Relaxed point defects in LiCu3P4Y8O8 (Aem2)

Each is one defect in a periodic cell, named by the atoms that it adds and removes. Nearby atoms may have rearranged, and its site needn't be the most stable one. Unless it was free, the lattice is the bulk crystal's, which may come from another functional.

O in place of one Li atom (Cu18Li5O49P24Y48, charge -1), loosely relaxed in r2SCAN:
144
Lattice="0 0 13.4279 0 -11.6309 6.714 14.0966 0 0" pbc="T T T"
O 9.736 -0.007 1.123
P 0.034 -1.901 2.223
P 7.045 -1.931 2.247
Cu 14.091 -3.847 3.326
O 2.669 -3.868 3.362
Y 4.924 -3.878 3.374
Y 9.162 -3.86 3.365
O 11.415 -3.867 3.351
Y 12.016 -5.802 4.447
Y 2.083 -1.921 4.435
Y 2.062 -5.812 4.501
O 4.352 -5.802 4.488
Cu 7.054 -5.801 4.486
O 9.743 -5.794 4.501
O 4.344 -1.931 4.502
Cu 7.026 -1.928 4.486
O 9.738 -1.931 4.481
Y 12.029 -1.927 4.484
P 0.014 -7.858 5.634
P 7.048 -7.734 5.603
P 7.043 -3.862 5.606
P 14.083 -3.88 5.569
P 14.077 0 5.589
Y 9.139 -9.677 6.709
O 11.361 -9.67 6.722
Y 4.956 -9.645 6.743
O 2.642 -5.801 6.714
Y 4.916 -5.797 6.717
Y 9.213 -5.809 6.721
O 11.556 -5.82 6.71
Li 13.828 -5.846 6.69
Li 0.368 -1.942 6.697
O 2.522 -1.93 6.718
Y 4.87 -1.929 6.721
Y 9.156 -1.938 6.705
O 11.421 -1.937 6.703
O 2.762 -9.593 6.793
Y 2.132 -11.572 7.833
O 4.384 -11.616 7.848
Cu 7.049 -11.622 7.843
Y 2.066 -7.757 7.814
Y 12.033 -7.818 7.814
Cu 7.056 -7.728 7.845
O 9.747 -7.722 7.83
O 4.33 -3.852 7.835
Cu 7.028 -3.861 7.838
O 9.755 -3.882 7.81
Y 12.025 -3.845 7.827
O 4.333 -0.001 7.804
Y 11.988 -0.042 7.807
Y 11.996 -11.542 7.852
O 4.385 -7.68 7.87
Y 2.074 -3.915 7.852
P 14.083 -9.708 8.876
P 14.047 -1.949 8.94
P 7.063 -9.672 8.965
P 0.022 -5.801 8.963
P 7.052 -5.789 8.964
P 7.035 -1.923 8.956
Cu 0.004 -7.774 10.031
Cu 0.005 -11.597 10.067
O 2.69 -11.607 10.112
Y 4.93 -11.607 10.091
Y 9.165 -11.627 10.084
O 11.413 -11.617 10.082
O 11.43 -7.754 10.06
O 2.665 -7.75 10.079
Y 4.918 -7.738 10.086
Y 9.179 -7.734 10.073
Cu 0.038 -3.861 10.084
O 2.656 -3.862 10.076
Y 9.151 -3.898 10.06
O 11.402 -3.906 10.05
Y 4.896 -3.837 10.094
O 11.407 0.001 10.06
Y 11.983 -1.991 11.118
Y 2.062 -9.678 11.205
O 4.357 -9.67 11.207
Cu 7.062 -9.675 11.202
O 9.748 -9.677 11.212
Y 12.023 -9.683 11.157
Y 2.076 -5.808 11.155
O 4.336 -5.794 11.216
Cu 7.02 -5.801 11.201
O 9.743 -5.815 11.201
Y 12.037 -5.825 11.198
O 9.725 -1.956 11.195
O 4.329 -1.9 11.215
Cu 7.062 -1.928 11.195
Y 2.052 -1.845 11.268
P 7.041 -11.616 12.315
P 7.042 -7.735 12.319
P 14.085 -7.747 12.282
P 7.034 -3.862 12.318
P 14.089 -3.863 12.315
O 2.645 -9.678 13.433
Y 4.916 -9.679 13.426
Y 9.202 -9.677 13.425
O 11.541 -9.685 13.435
Li 13.8 -9.682 13.428
Li 0.361 -5.814 13.424
O 2.527 -5.818 13.44
Y 4.875 -5.81 13.438
Y 9.159 -5.817 13.419
O 11.427 -5.816 13.428
O 11.522 -1.957 13.432
Y 4.936 -1.938 13.445
Y 9.21 -1.93 13.432
Li 13.591 -1.948 13.424
O 2.706 -1.976 13.487
Cu 7.043 -11.621 14.548
O 9.737 -11.613 14.528
O 9.749 -7.76 14.533
O 4.334 -7.735 14.549
O 9.738 -3.874 14.539
Y 2.064 -11.569 14.573
Y 2.078 -7.797 14.584
Cu 7.031 -7.744 14.552
Y 12.017 -7.706 14.56
O 4.353 -3.913 14.564
Cu 7.047 -3.872 14.553
Y 11.993 -3.933 14.557
Y 2.082 -3.819 14.559
P 0.026 -9.659 15.686
P 7.036 -9.68 15.666
P 7.051 -5.806 15.674
P 14.052 -5.812 15.675
O 2.666 -11.616 16.741
Cu 13.916 -11.62 16.715
Y 4.906 -11.615 16.784
Y 9.166 -11.616 16.794
Cu 0.025 -7.724 16.83
O 2.667 -7.728 16.797
Y 4.906 -7.746 16.807
Y 9.154 -7.733 16.784
O 11.403 -7.715 16.774
O 4.354 -9.69 17.926
Cu 7.04 -9.68 17.905
O 9.721 -9.666 17.892
Y 12.015 -9.625 17.935
Y 2.08 -9.709 17.998
P 13.763 -11.624 18.949
P 7.058 -11.618 19.029
O 1.352 -11.545 19.158

O in place of one Li atom (Cu18Li5O49P24Y48, charge -2, atomic moments summing to 0.6 μB), loosely relaxed in r2SCAN:
144
Lattice="0 0 13.4279 0 -11.6309 6.714 14.0966 0 0" pbc="T T T"
O 9.735 -0.001 1.108
P 0.047 -1.921 2.236
P 7.045 -1.931 2.243
Cu 0.003 -3.863 3.342
O 2.671 -3.878 3.373
Y 4.919 -3.886 3.375
Y 9.158 -3.867 3.374
O 11.41 -3.878 3.368
Y 2.079 -1.918 4.428
Y 2.054 -5.826 4.505
O 4.353 -5.811 4.497
Cu 7.052 -5.806 4.488
O 9.741 -5.805 4.507
Y 12.021 -5.816 4.457
O 4.345 -1.934 4.495
Cu 7.025 -1.928 4.479
O 9.737 -1.929 4.47
Y 12.033 -1.925 4.47
P 0.014 -7.832 5.636
P 7.046 -7.737 5.605
P 7.043 -3.861 5.604
P 14.087 -3.874 5.582
Y 4.941 -9.652 6.74
Y 9.142 -9.667 6.716
O 2.644 -5.8 6.719
Y 4.912 -5.798 6.724
Y 9.207 -5.795 6.723
O 11.548 -5.801 6.718
Li 13.828 -5.83 6.7
Li 0.361 -1.932 6.699
O 2.528 -1.93 6.714
Y 4.869 -1.922 6.713
Y 9.154 -1.938 6.693
O 11.419 -1.945 6.69
O 2.747 -9.586 6.794
O 11.349 -9.585 6.766
Y 2.101 -11.582 7.792
O 4.37 -11.617 7.837
Cu 7.061 -11.623 7.84
Y 12.018 -11.52 7.758
Y 2.053 -7.756 7.818
Y 12.033 -7.78 7.84
Cu 7.059 -7.725 7.846
Cu 7.03 -3.857 7.838
O 9.751 -3.872 7.821
O 4.336 -3.845 7.827
Y 12.024 -3.83 7.843
Y 11.985 -0.039 7.778
O 4.378 -7.685 7.867
O 9.731 -7.683 7.853
Y 2.075 -3.912 7.857
P 14.086 -9.689 8.885
P 14.06 -1.93 8.948
P 7.059 -9.673 8.959
P 0.019 -5.791 8.972
P 7.044 -5.785 8.965
P 7.041 -1.919 8.956
Cu 14.086 -11.599 10.042
Cu 0.007 -7.76 10.047
O 2.687 -11.607 10.103
Y 4.919 -11.608 10.078
Y 9.181 -11.625 10.064
O 11.417 -11.619 10.075
O 2.665 -7.744 10.082
Y 4.912 -7.735 10.08
Y 9.172 -7.727 10.079
O 11.423 -7.737 10.077
O 2.674 -3.872 10.067
Y 9.169 -3.876 10.075
O 11.407 -3.889 10.062
Cu 0.008 -3.845 10.087
Y 4.903 -3.84 10.091
Y 12.029 -9.684 11.139
Y 2.055 -9.682 11.196
O 4.357 -9.668 11.197
Cu 7.056 -9.676 11.194
O 9.747 -9.676 11.2
Y 2.076 -5.799 11.157
O 4.342 -5.797 11.222
Cu 7.022 -5.799 11.202
O 9.741 -5.804 11.204
Y 12.038 -5.803 11.207
O 4.34 -1.906 11.212
Cu 7.07 -1.927 11.197
O 9.726 -1.932 11.206
Y 11.991 -1.89 11.165
Y 2.062 -1.844 11.269
P 7.036 -11.616 12.305
P 14.079 -11.628 12.288
P 7.043 -7.737 12.317
P 14.09 -7.743 12.293
P 0.011 -3.862 12.317
P 7.039 -3.861 12.32
O 2.65 -9.678 13.424
Y 4.916 -9.683 13.417
Y 9.199 -9.674 13.413
O 11.54 -9.677 13.417
Li 13.793 -9.683 13.421
Li 0.356 -5.812 13.431
O 2.535 -5.821 13.444
Y 4.874 -5.815 13.443
Y 9.155 -5.821 13.421
O 11.423 -5.83 13.431
Li 13.596 -1.963 13.449
Y 4.935 -1.942 13.447
Y 9.231 -1.939 13.443
O 2.721 -2.006 13.495
O 11.522 -2.038 13.492
O 4.343 -11.628 14.503
Cu 7.051 -11.619 14.541
O 9.718 -11.612 14.472
O 9.746 -7.765 14.537
O 4.337 -7.744 14.547
Y 2.066 -11.57 14.566
Y 2.074 -7.801 14.586
Cu 7.032 -7.748 14.553
Y 12.018 -7.717 14.568
Y 11.993 -3.957 14.578
O 4.362 -3.925 14.573
Cu 7.055 -3.876 14.555
O 9.725 -3.905 14.563
Y 2.085 -3.826 14.569
P 0.033 -9.668 15.678
P 7.034 -9.682 15.667
P 7.05 -5.812 15.677
P 14.055 -5.822 15.683
O 2.692 -11.62 16.707
O 11.384 -11.63 16.653
Cu 13.924 -11.61 16.743
Y 4.911 -11.617 16.779
Y 9.171 -11.611 16.776
Y 4.9 -7.753 16.808
Y 9.168 -7.752 16.793
Cu -0.001 -7.745 16.831
O 2.671 -7.731 16.794
O 11.403 -7.718 16.776
O 4.347 -9.695 17.927
Cu 7.041 -9.682 17.906
O 9.717 -9.681 17.903
Y 2.059 -9.734 18.007
Y 12.022 -9.702 17.986
P 7.058 -11.619 19.029
P 13.715 -11.615 18.996
O 1.418 -11.598 19.105

O in place of one Y atom (Cu18Li6O49P24Y47, charge -3), loosely relaxed in r2SCAN:
144
Lattice="0 0 13.4279 0 -11.6309 6.714 14.0966 0 0" pbc="T T T"
O 9.79 -0.029 1.118
Y 2.202 -0.082 1.159
O 4.341 -0.403 1.347
P 7.122 -1.944 2.242
P 0.054 -1.953 2.257
O 2.707 -3.861 3.345
O 11.436 -3.848 3.334
Y 9.173 -0.006 3.342
Cu 0.033 -3.885 3.363
Y 4.962 -3.879 3.36
Y 9.177 -3.86 3.351
Cu 0.039 -0.012 3.363
Y 4.952 -0.017 3.394
O 11.431 -0.026 3.365
Y 11.999 -5.776 4.418
Y 2.141 -5.837 4.511
O 4.398 -5.801 4.469
Cu 7.089 -5.811 4.476
O 9.773 -5.789 4.485
O 4.369 -1.961 4.531
O 9.765 -1.951 4.501
Y 2.112 -1.946 4.454
Cu 7.071 -1.94 4.483
Y 12.04 -1.937 4.492
P 13.839 -7.804 5.55
P 7.145 -7.743 5.596
P 0.006 -3.915 5.596
P 7.074 -3.872 5.602
P 7.074 -0.012 5.622
P 14.093 -0.022 5.608
O 1.436 -7.694 5.662
Li 0.419 -9.754 6.747
Y 9.103 -9.71 6.714
O 11.41 -9.709 6.707
Y 9.206 -5.863 6.726
Y 4.986 -5.775 6.728
O 11.554 -5.829 6.725
Li 13.627 -5.836 6.716
O 2.749 -5.683 6.706
Li 0.35 -1.966 6.716
O 11.457 -1.954 6.722
O 2.553 -1.943 6.725
Y 4.931 -1.934 6.736
Y 9.184 -1.946 6.713
O 2.387 -9.822 6.802
Cu 6.924 -11.612 7.825
Y 12.033 -11.603 7.83
Y 2.28 -7.761 7.809
Cu 6.912 -7.805 7.821
O 9.781 -7.756 7.847
Cu 7.094 -3.887 7.84
O 9.773 -3.893 7.821
Y 12.013 -3.846 7.842
O 4.361 -0.026 7.829
O 9.781 -0.009 7.818
Y 12.009 -7.856 7.883
Y 2.124 -3.929 7.851
O 4.394 -3.805 7.868
Y 12.03 -0.076 7.871
Cu 7.078 -0.009 7.855
O 4.388 -7.442 8.021
P 0.081 -5.868 8.928
P 7.125 -9.708 8.984
P 14.011 -9.711 8.98
P 7.121 -5.83 8.955
P 14.067 -1.966 8.965
P 7.099 -1.95 8.96
Cu 0.006 -3.923 10.045
Cu 0.081 -7.777 10.07
O 2.675 -7.816 10.146
Y 4.958 -7.774 10.106
Y 9.158 -7.777 10.066
O 11.418 -7.768 10.092
O 2.697 -3.915 10.078
Y 4.965 -3.887 10.083
Y 9.195 -3.91 10.078
O 11.454 -3.927 10.057
O 2.655 -0.082 10.087
Cu 0.089 -0.02 10.082
Y 4.934 -0.016 10.084
Y 9.152 -0.013 10.108
O 11.415 -0.046 10.069
O 2.661 -11.61 10.165
O 4.385 -9.71 11.243
Cu 7.094 -9.71 11.218
O 9.788 -9.716 11.246
Y 12.032 -9.712 11.158
Y 12.042 -5.852 11.21
Y 2.112 -5.85 11.154
O 4.368 -5.825 11.231
Cu 7.074 -5.836 11.194
O 9.766 -5.825 11.214
Y 2.094 -1.982 11.187
O 4.377 -1.977 11.19
Cu 7.085 -1.964 11.197
O 9.787 -1.99 11.212
Y 12.041 -1.967 11.18
Y 2.092 -9.709 11.253
P 7.087 -7.765 12.327
P 14.095 -7.778 12.314
P 7.069 -3.9 12.314
P 14.083 -3.92 12.286
P 7.116 -0.028 12.313
P 14.035 -0.027 12.3
Y 4.964 -9.704 13.439
Y 9.228 -9.714 13.448
Li 13.737 -9.712 13.447
Li 0.355 -5.837 13.426
O 2.548 -5.829 13.433
Y 4.926 -5.836 13.43
Y 9.182 -5.826 13.427
O 11.452 -5.829 13.432
O 2.624 -2.012 13.371
Y 4.951 -1.979 13.427
O 11.532 -1.962 13.443
Li 13.979 -1.964 13.424
Y 9.197 -1.922 13.435
O 2.682 -9.718 13.46
O 11.588 -9.711 13.47
O 4.372 -7.752 14.488
O 9.771 -7.775 14.538
Y 12.003 -7.719 14.549
O 4.362 -3.931 14.538
Cu 7.078 -3.883 14.547
O 9.771 -3.89 14.531
Y 12.026 -3.908 14.537
Y 2.105 -11.603 14.584
Y 2.1 -7.815 14.568
Cu 7.09 -7.767 14.559
Y 2.114 -3.86 14.562
P 0.077 -9.721 15.691
P 7.108 -9.7 15.687
P 7.08 -5.817 15.664
P 14.068 -5.819 15.677
Cu 13.94 -7.776 16.739
O 2.701 -7.672 16.699
Y 9.168 -7.791 16.83
O 11.434 -7.763 16.794
Y 4.959 -7.742 16.755
O 4.345 -9.682 17.556
Y 12.024 -9.783 17.919
O 9.77 -9.726 17.896
Y 2.224 -9.635 17.95
Cu 6.905 -9.701 17.96

O in place of one Y atom (Cu18Li6O49P24Y47, charge -5), loosely relaxed in r2SCAN:
144
Lattice="0 0 13.4279 0 -11.6309 6.714 14.0966 0 0" pbc="T T T"
O 4.38 -0.029 1.139
Cu 7.08 -0.032 1.14
O 9.782 -0.029 1.076
Y 12.045 -0.012 1.204
P 7.103 -1.959 2.27
P 0.04 -1.936 2.292
O 11.418 -0.213 3.28
Cu 0.083 -3.888 3.383
O 2.694 -3.902 3.385
Y 4.929 -3.89 3.411
Y 9.194 -3.905 3.423
O 11.447 -3.906 3.374
O 2.71 -0.047 3.377
Y 4.93 0 3.4
Y 9.244 -0.009 3.384
Y 12.063 -5.858 4.406
Y 2.092 -5.847 4.534
O 4.376 -5.844 4.515
Cu 7.123 -5.846 4.531
O 9.782 -5.848 4.517
O 4.382 -1.961 4.52
Cu 7.072 -1.962 4.507
O 9.765 -1.987 4.533
Y 12.055 -1.953 4.473
Y 2.068 -1.922 4.556
P 0.105 -7.792 5.585
P 7.078 -7.784 5.628
P 0.089 -3.924 5.622
P 7.049 -3.903 5.628
P 7.05 -0.02 5.623
P 0.123 -0.034 5.67
O 11.662 -5.873 6.583
Y 9.236 -9.783 6.674
O 2.712 -9.722 6.729
O 11.61 -9.726 6.714
Li 13.722 -9.68 6.743
Li 13.769 -5.874 6.716
Li 13.701 -2 6.75
Y 9.251 -1.888 6.711
O 11.618 -1.934 6.728
Y 4.952 -9.712 6.752
Y 4.94 -5.854 6.751
O 2.684 -5.846 6.76
O 2.715 -1.998 6.768
Y 4.949 -1.978 6.753
Y 9.357 -5.861 6.921
O 9.752 -3.728 7.74
O 9.741 -7.986 7.78
Y 2.067 -0.02 7.801
O 9.791 -0.021 7.842
Y 2.086 -11.625 7.883
Y 2.077 -7.81 7.881
O 4.372 -7.783 7.856
Cu 7.119 -7.789 7.863
Y 2.092 -3.909 7.852
O 4.382 -3.93 7.876
Cu 7.114 -3.907 7.859
O 4.386 -0.037 7.861
Cu 7.069 -0.028 7.862
Y 11.94 -7.703 8.04
Y 11.95 -4.034 7.978
P 0.114 -9.723 8.963
P 7.026 -9.725 8.973
P 0.02 -5.887 9.007
P 7.079 -5.847 8.98
O 10.565 -5.831 8.954
P 0.063 -1.985 8.995
P 7.074 -1.969 8.983
Y 9.286 -4.062 10.018
O 2.713 -7.764 10.091
Y 4.933 -7.806 10.115
Y 9.317 -7.709 10.069
Cu 0.03 -3.926 10.102
O 2.694 -3.913 10.1
Y 4.931 -3.917 10.109
Cu 0.072 -0.012 10.073
O 2.695 -0.027 10.103
Y 4.93 -0.04 10.089
Y 9.217 -0.033 10.068
Cu 14 -11.593 10.167
O 11.509 -7.935 10.239
Cu 13.956 -7.855 10.181
O 11.488 -3.75 10.201
Y 11.956 -5.881 11.074
O 4.337 -9.722 11.233
Cu 7.193 -9.706 11.207
O 9.627 -9.744 11.218
O 4.381 -5.843 11.23
Cu 7.1 -5.844 11.223
Y 2.089 -1.974 11.23
O 4.373 -1.972 11.228
Cu 7.128 -1.982 11.212
Y 12.062 -1.887 11.197
Y 1.998 -9.721 11.283
Y 2.064 -5.893 11.257
O 9.78 -1.898 11.253
Li 11.747 -9.534 11.4
O 9.732 -5.85 11.423
P 7.039 -7.774 12.345
P 0.083 -3.89 12.339
P 7.077 -3.901 12.343
P 0.071 -0.004 12.322
P 7.068 -0.036 12.327
P 0.15 -7.805 12.392
Y 4.95 -9.716 13.439
Y 9.227 -9.7 13.428
Y 4.949 -5.842 13.45
Li 13.737 -5.846 13.4
Y 9.237 -1.973 13.436
O 2.731 -9.725 13.492
O 11.421 -9.695 13.507
O 2.717 -5.814 13.476
Y 9.242 -5.837 13.535
O 11.616 -5.837 13.466
O 2.678 -1.961 13.467
Y 4.933 -1.958 13.458
O 11.589 -1.959 13.461
Li 13.877 -1.945 13.454
Y 12.101 -11.541 14.492
Y 12.101 -7.879 14.505
Y 2.075 -7.8 14.512
O 4.391 -7.769 14.579
Cu 7.073 -7.772 14.585
O 9.788 -7.744 14.584
Y 2.109 -3.905 14.56
O 4.398 -3.885 14.587
Cu 7.073 -3.9 14.583
O 9.812 -3.888 14.578
Y 12.063 -3.899 14.598
P 0.037 -9.72 15.645
P 7.09 -9.715 15.693
P 0.054 -5.823 15.681
P 7.089 -5.832 15.715
O 11.471 -11.624 16.768
Cu 0.082 -7.78 16.769
O 2.7 -7.787 16.813
Y 4.93 -7.779 16.814
Y 9.214 -7.774 16.819
O 11.467 -7.794 16.779
O 4.399 -9.723 17.923
Cu 7.059 -9.724 17.928
O 9.803 -9.726 17.91
Y 12.087 -9.705 17.869
Y 2.103 -9.718 17.951

O in place of one Cu atom (Cu17Li6O49P24Y48, charge -1), loosely relaxed in r2SCAN:
144
Lattice="0 0 13.4279 0 -11.6309 6.714 14.0966 0 0" pbc="T T T"
O 4.341 -0.025 1.114
Cu 7.045 -0.006 1.131
O 9.767 -0.033 1.12
Y 2.039 -0.141 1.151
Y 12.088 -0.028 1.158
P 0.023 -2.06 2.266
P 7.046 -1.938 2.251
Cu 0.01 -3.97 3.39
O 2.665 -3.899 3.375
Y 4.908 -3.88 3.381
Y 9.191 -3.863 3.374
O 11.432 -3.899 3.371
Y 9.202 -0.006 3.356
Y 2.01 -1.894 4.407
Y 12.108 -1.896 4.446
Y 2.061 -5.843 4.511
O 4.353 -5.829 4.495
Cu 7.062 -5.82 4.491
O 9.745 -5.831 4.502
Y 12.013 -5.841 4.452
O 4.313 -1.92 4.479
Cu 7.034 -1.935 4.483
O 9.779 -1.918 4.462
P -0.001 -7.79 5.587
P 7.044 -7.759 5.611
P 0 -3.888 5.613
P 7.05 -3.872 5.598
P 7.047 -0.001 5.605
Y 9.202 -9.719 6.735
O 2.661 -5.805 6.724
Y 4.926 -5.823 6.717
Y 9.202 -5.82 6.719
O 11.54 -5.807 6.72
Li 13.779 -5.841 6.703
Li 0.295 -1.902 6.677
O 2.535 -1.927 6.707
Y 4.867 -1.93 6.699
Y 9.183 -1.937 6.688
O 11.446 -1.939 6.696
Li 0.325 -9.767 6.804
O 2.479 -9.726 6.796
Y 4.846 -9.714 6.75
O 11.488 -9.715 6.769
O 4.337 -7.776 7.836
Cu 7.052 -7.761 7.844
O 9.738 -7.753 7.833
Y 2.083 -3.9 7.819
O 4.347 -3.855 7.812
Cu 7.049 -3.875 7.832
O 9.746 -3.883 7.816
Y 12.007 -3.829 7.821
Y 12.016 -0.061 7.827
O 4.345 -0.013 7.822
Cu 7.05 -0.004 7.841
O 9.749 -0.001 7.822
Y 12 -7.773 7.866
Y 2.068 -7.701 7.871
O 0.056 -10.864 8.348
P 0.025 -5.829 8.945
P 14.058 -1.983 8.918
P 7.051 -9.697 8.963
P 14.047 -9.328 9.05
P 7.04 -5.813 8.96
P 7.054 -1.938 8.96
Cu 0.002 -0.05 10.009
O 2.636 -11.596 10.054
Y 4.899 -11.622 10.073
O 11.47 -11.594 10.051
Y 4.927 -7.761 10.094
O 2.697 -7.709 10.117
Y 9.162 -7.743 10.099
O 11.39 -7.713 10.111
O 2.692 -3.876 10.056
Y 4.945 -3.853 10.072
Y 9.161 -3.875 10.078
O 11.411 -3.886 10.065
Cu 14.086 -3.896 10.052
O 2.673 -0.017 10.059
Y 4.917 -0.009 10.085
Y 9.178 0 10.086
O 11.422 -0.015 10.057
Cu 0.049 -7.515 10.323
Y 2.039 -9.707 11.214
O 4.346 -9.698 11.2
Cu 7.065 -9.699 11.201
O 9.755 -9.699 11.216
Y 12.038 -9.698 11.166
Y 2.143 -5.769 11.193
O 4.381 -5.783 11.239
Cu 7.028 -5.813 11.208
O 9.714 -5.791 11.223
Y 11.986 -5.795 11.242
Y 2.064 -1.947 11.197
O 4.357 -1.937 11.2
Cu 7.068 -1.937 11.204
O 9.754 -1.941 11.219
Y 12.021 -1.944 11.156
P 0.004 -11.615 12.208
P 0.006 -0.053 12.213
P 7.045 -7.757 12.326
P 0.001 -3.913 12.278
P 7.051 -3.87 12.33
P 7.052 -0.002 12.327
P 14.083 -7.78 12.443
Li 13.765 -9.762 13.444
O 2.664 -9.698 13.435
Y 4.926 -9.697 13.425
Y 9.216 -9.702 13.435
Li 0.366 -5.813 13.446
Y 9.157 -5.814 13.45
O 2.658 -1.995 13.416
Y 4.928 -1.958 13.43
O 11.57 -1.97 13.434
Li 13.795 -1.981 13.419
Y 9.226 -1.947 13.446
O 11.55 -9.709 13.452
O 2.553 -5.825 13.453
Y 4.899 -5.816 13.465
O 11.417 -5.826 13.451
Y 2.074 -11.593 14.539
Y 2.086 -7.821 14.581
O 4.349 -7.753 14.56
Cu 7.049 -7.764 14.565
O 9.743 -7.78 14.555
Y 12.009 -7.729 14.574
Y 2.069 -3.853 14.591
O 4.348 -3.897 14.567
Cu 7.051 -3.879 14.567
O 9.758 -3.868 14.559
Y 12.038 -3.936 14.588
P 0.038 -9.724 15.678
P 7.041 -9.699 15.687
P 14.065 -5.872 15.68
P 7.054 -5.819 15.682
O 2.675 -7.777 16.806
Y 4.918 -7.766 16.818
Y 9.174 -7.782 16.812
O 11.419 -7.783 16.802
Cu 14.092 -7.795 16.789
Y 2.048 -9.724 17.91
Cu 7.032 -9.7 17.929
O 9.763 -9.715 17.946
O 4.32 -9.715 17.968
Y 12.057 -9.726 17.954

O in place of one Cu atom (Cu17Li6O49P24Y48, charge -3), loosely relaxed in r2SCAN:
144
Lattice="0 0 13.4279 0 -11.6309 6.714 14.0966 0 0" pbc="T T T"
O 7.027 -1.111 1.066
O 9.722 -0.021 1.14
Y 2.159 -0.129 1.169
P 0.034 -1.931 2.245
P 7.045 -2.181 2.35
Cu 0.025 -3.875 3.349
Y 4.854 -3.772 3.31
Y 4.911 -0.068 3.267
O 2.627 -3.978 3.422
Y 9.189 -3.86 3.352
O 11.431 -3.864 3.351
Y 2.135 -1.918 4.338
Y 12.023 -5.807 4.44
Y 2.065 -5.844 4.513
O 4.347 -5.842 4.503
Cu 7.031 -5.79 4.497
O 9.776 -5.819 4.503
Cu 7.017 -1.879 4.501
O 9.763 -1.926 4.499
Y 12.033 -1.929 4.494
O 4.348 -1.924 4.645
P 14.067 -7.775 5.605
P 7.062 -7.72 5.61
P 14.076 -3.881 5.591
P 7.062 -3.843 5.568
Li 0.431 -9.72 6.726
O 2.53 -9.669 6.705
Y 4.949 -9.689 6.698
Y 9.073 -9.743 6.725
O 11.375 -9.711 6.721
O 2.651 -5.82 6.733
Y 4.928 -5.815 6.701
Y 9.213 -5.815 6.714
O 11.558 -5.822 6.732
Li 13.731 -5.824 6.718
Li 0.419 -1.935 6.683
Y 9.168 -1.931 6.705
O 11.432 -1.933 6.722
O 2.511 -1.936 6.763
Y 4.859 -1.932 6.771
Y 11.981 -11.6 7.836
O 4.367 -11.487 7.785
Y 11.988 -7.826 7.836
Y 2.093 -7.722 7.84
O 4.35 -7.749 7.823
O 9.739 -7.74 7.821
Y 2.072 -3.924 7.844
O 4.329 -3.883 7.832
Cu 7.053 -3.87 7.8
O 9.76 -3.885 7.826
Y 12.013 -3.823 7.841
Cu 7.052 -0.013 7.839
Y 12.009 -0.044 7.847
Cu 7.055 -7.753 7.855
P 7.064 -9.726 8.945
P 7.049 -5.79 8.936
P 7.065 -1.952 8.945
P 14.042 -1.932 8.946
P 14.037 -9.684 8.953
P 0.026 -5.806 8.964
Cu 0.005 -11.615 10.058
Y 9.142 -11.618 10.059
O 11.409 -11.625 10.069
O 2.674 -11.509 10.121
Y 4.937 -7.775 10.06
Y 9.15 -7.752 10.068
O 2.665 -7.748 10.059
O 11.414 -7.748 10.068
Cu 14.085 -7.746 10.067
O 2.669 -3.876 10.062
Y 4.924 -3.852 10.082
Y 9.166 -3.857 10.091
O 11.414 -3.861 10.076
Cu 14.083 -3.857 10.07
Cu 14.083 0.001 10.069
Y 2.078 -5.808 11.147
Y 2.08 -9.664 11.221
O 4.368 -9.656 11.21
Cu 7.024 -9.669 11.19
O 9.758 -9.687 11.211
Y 12.011 -9.693 11.153
O 4.338 -5.818 11.176
Cu 7.032 -5.774 11.174
O 9.741 -5.806 11.185
Y 12.026 -5.806 11.206
Y 2.105 -1.922 11.185
O 4.392 -1.928 11.151
Cu 7.008 -1.919 11.19
O 9.718 -1.926 11.236
Y 11.976 -1.922 11.192
P 7.065 -11.596 12.327
P 14.085 -11.627 12.297
P 7.056 -7.719 12.282
P 14.074 -7.733 12.308
P 7.041 -3.858 12.347
P 14.088 -3.866 12.302
O 2.681 -1.92 13.313
O 2.648 -9.685 13.438
Y 4.928 -9.695 13.412
Y 9.212 -9.692 13.43
O 11.562 -9.686 13.435
Li 13.75 -9.688 13.42
Y 4.856 -5.857 13.394
Li 0.424 -5.78 13.437
O 2.512 -5.845 13.403
Y 9.167 -5.802 13.414
O 11.43 -5.808 13.412
O 11.558 -1.923 13.448
Li 13.772 -1.926 13.42
Y 9.009 -1.875 13.482
Y 5.016 -1.878 13.564
O 4.334 -11.616 14.541
O 9.759 -11.612 14.533
O 4.323 -7.757 14.533
Cu 7.055 -7.766 14.492
O 9.772 -7.758 14.521
Y 12.022 -7.692 14.55
O 4.352 -4.03 14.482
O 9.757 -3.887 14.529
Y 11.997 -3.897 14.54
Y 2.079 -11.58 14.561
Y 2.069 -7.79 14.556
Cu 7.007 -4.041 14.585
Y 2.156 -3.711 14.596
P 7.052 -9.676 15.599
P 0.025 -9.691 15.675
P 7.078 -5.91 15.701
P 14.041 -5.818 15.672
O 2.672 -11.609 16.778
Y 4.951 -11.611 16.803
Y 9.136 -11.606 16.805
O 11.41 -11.624 16.791
O 2.655 -7.754 16.771
O 11.429 -7.755 16.778
Cu 14.081 -7.754 16.794
Y 4.919 -7.722 16.778
Y 9.176 -7.747 16.779
Cu 7.041 -9.585 17.808
Y 2.093 -9.693 17.878
O 4.347 -9.662 17.895
O 9.735 -9.672 17.903
Y 12.007 -9.698 17.941
P 7.047 -11.517 18.882
P 14.079 -11.622 19.014
